Relaxed crystal structures

ScBeSi (P63/mmc), relaxed in r2SCAN+rVV10:
{"group": "P6_3/mmc", "cell": {"a": 3.76, "c": 7.332}, "sites": [["Sc", "2a", 0, 0, 0], ["Be", "2c", "1/3", "2/3", 0.25], ["Si", "2d", "1/3", "2/3", 0.75]]}

ScBeB (P63/mmc), relaxed in r2SCAN+rVV10:
{"group": "P6_3/mmc", "cell": {"a": 3.501, "c": 6.54}, "sites": [["Sc", "2a", 0, 0, 0], ["Be", "2c", "1/3", "2/3", 0.25], ["B", "2d", "1/3", "2/3", 0.75]]}

Sc2NbB4 (Imm2), relaxed in r2SCAN+rVV10:
{"group": "Imm2", "cell": {"a": 3.458, "b": 3.135, "c": 14.501}, "sites": [["Sc", "2b", 0, 0.5, 0], ["Sc", "2a", 0, 0, 0.1884], ["Nb", "2a", 0, 0, 0.8207], ["B", "2a", 0, 0, 0.3707], ["B", "2a", 0, 0, 0.6268], ["B", "2b", 0, 0.5, 0.4375], ["B", "2b", 0, 0.5, 0.5652]]}

Sc3BeB5 (P-62m), relaxed in r2SCAN+rVV10:
{"group": "P-62m", "cell": {"a": 5.585, "c": 3.52}, "sites": [["Sc", "3f", 0.6606, 0, 0], ["Be", "1b", 0, 0, 0.5], ["B", "2d", "1/3", "2/3", 0.5], ["B", "3g", 0.3499, 0, 0.5]]}

Sc3BeB5 (R32), relaxed in r2SCAN+rVV10:
{"group": "R32", "cell": {"a": 5.584, "c": 10.554}, "sites": [["Sc", "9e", 0.6697, 0, 0.5], ["Be", "3a", 0, 0, 0], ["B", "6c", 0, 0, 0.3322], ["B", "9d", 0.35, 0, 0]]}

Sc3SiB5 (P-62m), relaxed in r2SCAN+rVV10:
{"group": "P-62m", "cell": {"a": 5.615, "c": 3.627}, "sites": [["Sc", "3f", 0.6551, 0, 0], ["Si", "1b", 0, 0, 0.5], ["B", "2d", "1/3", "2/3", 0.5], ["B", "3g", 0.3579, 0, 0.5]]}

Sc3Si2B4 (P-62m), relaxed in r2SCAN+rVV10:
{"group": "P-62m", "cell": {"a": 5.801, "c": 3.697}, "sites": [["Sc", "3f", 0.6824, 0, 0], ["B", "1b", 0, 0, 0.5], ["Si", "2d", "1/3", "2/3", 0.5], ["B", "3g", 0.305, 0, 0.5]]}

ScSiB (P-6m2), relaxed in r2SCAN+rVV10:
{"group": "P-6m2", "cell": {"a": 3.46, "c": 3.746}, "sites": [["Sc", "1a", 0, 0, 0], ["Si", "1d", "1/3", "2/3", 0.5], ["B", "1f", "2/3", "1/3", 0.5]]}

Sc3AlB5 (P-62m), relaxed in r2SCAN+rVV10:
{"group": "P-62m", "cell": {"a": 5.722, "c": 3.626}, "sites": [["Sc", "3f", 0.6477, 0, 0], ["Al", "1b", 0, 0, 0.5], ["B", "2d", "1/3", "2/3", 0.5], ["B", "3g", 0.3664, 0, 0.5]]}

Sc3SiB5 (R32), relaxed in r2SCAN+rVV10:
{"group": "R32", "cell": {"a": 5.614, "c": 10.916}, "sites": [["Sc", "9e", 0.6735, 0, 0.5], ["Si", "3a", 0, 0, 0], ["B", "6c", 0, 0, 0.3324], ["B", "9d", 0.3586, 0, 0]]}

Sc3SiB5 (Amm2), relaxed in r2SCAN+rVV10:
{"group": "Amm2", "cell": {"a": 3.608, "b": 3.231, "c": 16.963}, "sites": [["Sc", "2a", 0, 0, 0.5584], ["Sc", "2a", 0, 0, 0.2182], ["Sc", "2a", 0, 0, 0.877], ["Si", "2b", 0.5, 0, -0.0061], ["B", "2b", 0.5, 0, 0.1149], ["B", "2b", 0.5, 0, 0.6652], ["B", "2b", 0.5, 0, 0.7711], ["B", "2b", 0.5, 0, 0.3239], ["B", "2b", 0.5, 0, 0.4276]]}

Sc3SiB5 (P-3m1), relaxed in r2SCAN+rVV10:
{"group": "P-3m1", "cell": {"a": 3.142, "c": 23.738}, "sites": [["Sc", "2c", 0, 0, 0.0741], ["Sc", "2c", 0, 0, 0.222], ["Sc", "2c", 0, 0, 0.3678], ["Si", "2d", "1/3", "2/3", 0.463], ["B", "2d", "1/3", "2/3", 0], ["B", "2d", "1/3", "2/3", 0.1483], ["B", "2d", "1/3", "2/3", 0.8518], ["B", "2d", "1/3", "2/3", 0.297], ["B", "2d", "1/3", "2/3", 0.7028]]}
